Relaxed crystal structures

CaFe2Sb2(PO4)6 (R-3), relaxed in r2SCAN+U:
{"group": "R-3", "cell": {"a": 8.283, "c": 22.412}, "sites": [["Ca", "3a", 0, 0, 0], ["Fe", "6c", 0, 0, 0.147], ["Sb", "6c", 0, 0, 0.351], ["P", "18f", 0.0028, 0.2924, 0.7498], ["O", "18f", 0.0087, 0.8055, 0.1928], ["O", "18f", 0.0337, 0.1985, 0.0843], ["O", "18f", 0.0828, 0.2255, 0.6978], ["O", "18f", 0.0873, 0.2219, 0.4008]]}

CaFe2WSb(PO4)6 (P1), relaxed in r2SCAN+U:
{"group": "P1", "cell": {"a": 8.357, "b": 8.367, "c": 8.864, "alpha": 118.09, "beta": 90.13, "gamma": 119.83}, "sites": [["Ca", "1a", 0, 0, 0], ["Fe", "1a", 0.1447, 0.2838, 0.4426], ["Fe", "1a", 0.8455, 0.6893, 0.5605], ["W", "1a", 0.3468, 0.6853, 0.0582], ["Sb", "1a", 0.6402, 0.2777, 0.9412], ["P", "1a", 0.0301, 0.4808, 0.2495], ["P", "1a", 0.2396, 0.1925, 0.7536], ["P", "1a", 0.4548, 0.2008, 0.2502], ["P", "1a", 0.5348, 0.7717, 0.7484], ["P", "1a", 0.7567, 0.7768, 0.2471], ["P", "1a", 0.9495, 0.4788, 0.744], ["O", "1a", 0.1032, 0.3489, 0.2546], ["O", "1a", 0.105, 0.9778, 0.7419], ["O", "1a", 0.1472, 0.6326, 0.8989], ["O", "1a", 0.1771, 0.651, 0.2098], ["O", "1a", 0.1922, 0.187, 0.5871], ["O", "1a", 0.2225, 0.3617, 0.9201], ["O", "1a", 0.2492, 0.1327, 0.2534], ["O", "1a", 0.3821, 0.5758, 0.5715], ["O", "1a", 0.4528, 0.2591, 0.7908], ["O", "1a", 0.4706, 0.0055, 0.1893], ["O", "1a", 0.4754, 0.2514, 0.0983], ["O", "1a", 0.5071, 0.9598, 0.7966], ["O", "1a", 0.5081, 0.7217, 0.897], ["O", "1a", 0.5452, 0.7165, 0.196], ["O", "1a", 0.609, 0.3953, 0.4262], ["O", "1a", 0.742, 0.8449, 0.7463], ["O", "1a", 0.7725, 0.6, 0.0873], ["O", "1a", 0.7906, 0.7881, 0.4183], ["O", "1a", 0.8013, 0.3077, 0.7831], ["O", "1a", 0.8382, 0.2999, 0.0857], ["O", "1a", 0.8921, 0.6295, 0.7561], ["O", "1a", 0.8916, 0.985, 0.2513], ["O", "1a", 0.9756, 0.357, 0.5682], ["O", "1a", 0.9947, 0.6018, 0.4191]]}

CaFe2Sb2(PO4)5(SO4) (P1), relaxed in r2SCAN+U:
{"group": "P1", "cell": {"a": 8.3, "b": 8.296, "c": 8.895, "alpha": 89.26, "beta": 117.71, "gamma": 120.26}, "sites": [["Ca", "1a", -0.0152, 0.0053, -0.0319], ["Fe", "1a", 0.287, 0.1537, 0.4282], ["Fe", "1a", 0.702, 0.8496, 0.5428], ["Sb", "1a", 0.2899, 0.6404, 0.9298], ["Sb", "1a", 0.679, 0.3386, 0.0243], ["S", "1a", 0.1879, 0.7428, 0.2257], ["P", "1a", 0.1965, 0.9501, 0.7314], ["P", "1a", 0.4824, 0.4446, 0.2294], ["P", "1a", 0.4918, 0.5403, 0.7324], ["P", "1a", 0.7825, 0.0332, 0.2305], ["P", "1a", 0.7843, 0.2512, 0.7326], ["O", "1a", 0.0117, 0.5296, 0.1755], ["O", "1a", 0.1021, 0.861, 0.2196], ["O", "1a", 0.1818, 0.9798, 0.5588], ["O", "1a", 0.2446, 0.7763, 0.0832], ["O", "1a", 0.2902, 0.822, 0.7881], ["O", "1a", 0.2952, 0.4588, 0.073], ["O", "1a", 0.3225, 0.5017, 0.7836], ["O", "1a", 0.3511, 0.2332, 0.2308], ["O", "1a", 0.362, 0.1525, 0.8796], ["O", "1a", 0.3617, 0.3861, 0.5598], ["O", "1a", 0.3733, 0.7899, 0.395], ["O", "1a", 0.582, 0.2071, 0.5634], ["O", "1a", 0.6095, 0.8316, 0.0804], ["O", "1a", 0.6058, 0.5951, 0.3975], ["O", "1a", 0.6161, 0.7484, 0.7302], ["O", "1a", 0.6477, 0.4743, 0.1746], ["O", "1a", 0.675, 0.5202, 0.8819], ["O", "1a", 0.7036, 0.1721, 0.1757], ["O", "1a", 0.739, 0.2173, 0.8879], ["O", "1a", 0.8034, 0.015, 0.4034], ["O", "1a", 0.866, 0.1257, 0.7309], ["O", "1a", 0.9689, 0.472, 0.7839], ["O", "1a", 0.9921, 0.1069, 0.2299], ["O", "1a", 0.9913, 0.8675, 0.7359]]}

CaFeGeSb2(PO4)6 (R3), relaxed in r2SCAN+U:
{"group": "R3", "cell": {"a": 8.316, "c": 21.989}, "sites": [["Ca", "3a", 0, 0, 0], ["Fe", "3a", 0, 0, 0.1386], ["Ge", "3a", 0, 0, 0.8477], ["Sb", "3a", 0, 0, 0.3439], ["Sb", "3a", 0, 0, 0.6403], ["P", "9b", 0.0455, 0.6767, 0.9071], ["P", "9b", 0.0498, 0.3773, 0.4101], ["O", "9b", 0.0008, 0.788, 0.1811], ["O", "9b", 0.0357, 0.2125, 0.0772], ["O", "9b", 0.076, 0.2192, 0.691], ["O", "9b", 0.0998, 0.2244, 0.3949], ["O", "9b", 0.1532, 0.4688, 0.4689], ["O", "9b", 0.1764, 0.6934, 0.5737], ["O", "9b", 0.1863, 0.7381, 0.2574], ["O", "9b", 0.1922, 0.7521, 0.9603]]}

CaFeMoSb2(PO4)6 (R3), relaxed in r2SCAN+U:
{"group": "R3", "cell": {"a": 8.314, "c": 22.712}, "sites": [["Ca", "3a", 0, 0, -0.0003], ["Fe", "3a", 0, 0, 0.1459], ["Mo", "3a", 0, 0, 0.8544], ["Sb", "3a", 0, 0, 0.3497], ["Sb", "3a", 0, 0, 0.6489], ["P", "9b", 0.0051, 0.2969, 0.7474], ["P", "9b", 1.0033, 0.7135, 0.25], ["O", "9b", 0.0137, 0.809, 0.1928], ["O", "9b", 0.9955, 0.2053, 0.8046], ["O", "9b", 0.0369, 0.1974, 0.0817], ["O", "9b", 0.9646, 0.7939, 0.9167], ["O", "9b", 0.0842, 0.2267, 0.6967], ["O", "9b", 0.9208, 0.7782, 0.3007], ["O", "9b", 0.0839, 0.2214, 0.398], ["O", "9b", 0.908, 0.7779, 0.5995]]}

CaFeMoSb2(PO4)6 (P1), relaxed in r2SCAN+U:
{"group": "P1", "cell": {"a": 8.43, "b": 8.46, "c": 8.878, "alpha": 61.68, "beta": 61.72, "gamma": 60.39}, "sites": [["Ca", "1a", 0, 0, 0], ["Fe", "1a", 0.1484, 0.1423, 0.556], ["Mo", "1a", 0.6539, 0.6522, 0.0297], ["Sb", "1a", 0.3496, 0.3521, 0.9459], ["Sb", "1a", 0.8337, 0.8534, 0.4589], ["P", "1a", 0.0649, 0.7477, 0.7375], ["P", "1a", 0.2445, 0.5422, 0.2417], ["P", "1a", 0.4475, 0.063, 0.7355], ["P", "1a", 0.534, 0.965, 0.2409], ["P", "1a", 0.7595, 0.4326, 0.7456], ["P", "1a", 0.9564, 0.2559, 0.2445], ["O", "1a", 0.0619, 0.8061, 0.551], ["O", "1a", 0.1047, 0.7415, 0.2538], ["O", "1a", 0.1211, 0.8797, 0.7584], ["O", "1a", 0.1506, 0.236, 0.0872], ["O", "1a", 0.2001, 0.5365, 0.7825], ["O", "1a", 0.2166, 0.5312, 0.0858], ["O", "1a", 0.224, 0.375, 0.409], ["O", "1a", 0.2374, 0.1185, 0.7567], ["O", "1a", 0.3818, 0.9737, 0.4212], ["O", "1a", 0.4516, 0.5502, 0.1711], ["O", "1a", 0.476, 0.1739, 0.813], ["O", "1a", 0.5078, 0.1731, 0.1044], ["O", "1a", 0.5175, 0.8464, 0.8489], ["O", "1a", 0.5249, 0.8416, 0.1637], ["O", "1a", 0.5426, 0.4722, 0.7962], ["O", "1a", 0.569, 0.0985, 0.5413], ["O", "1a", 0.7403, 0.8943, 0.2416], ["O", "1a", 0.7808, 0.4717, 0.8901], ["O", "1a", 0.8096, 0.46, 0.1952], ["O", "1a", 0.8204, 0.5594, 0.5573], ["O", "1a", 0.8605, 0.7514, 0.8815], ["O", "1a", 0.8834, 0.2227, 0.76], ["O", "1a", 0.8943, 0.1113, 0.2472], ["O", "1a", 0.9865, 0.2127, 0.4164]]}
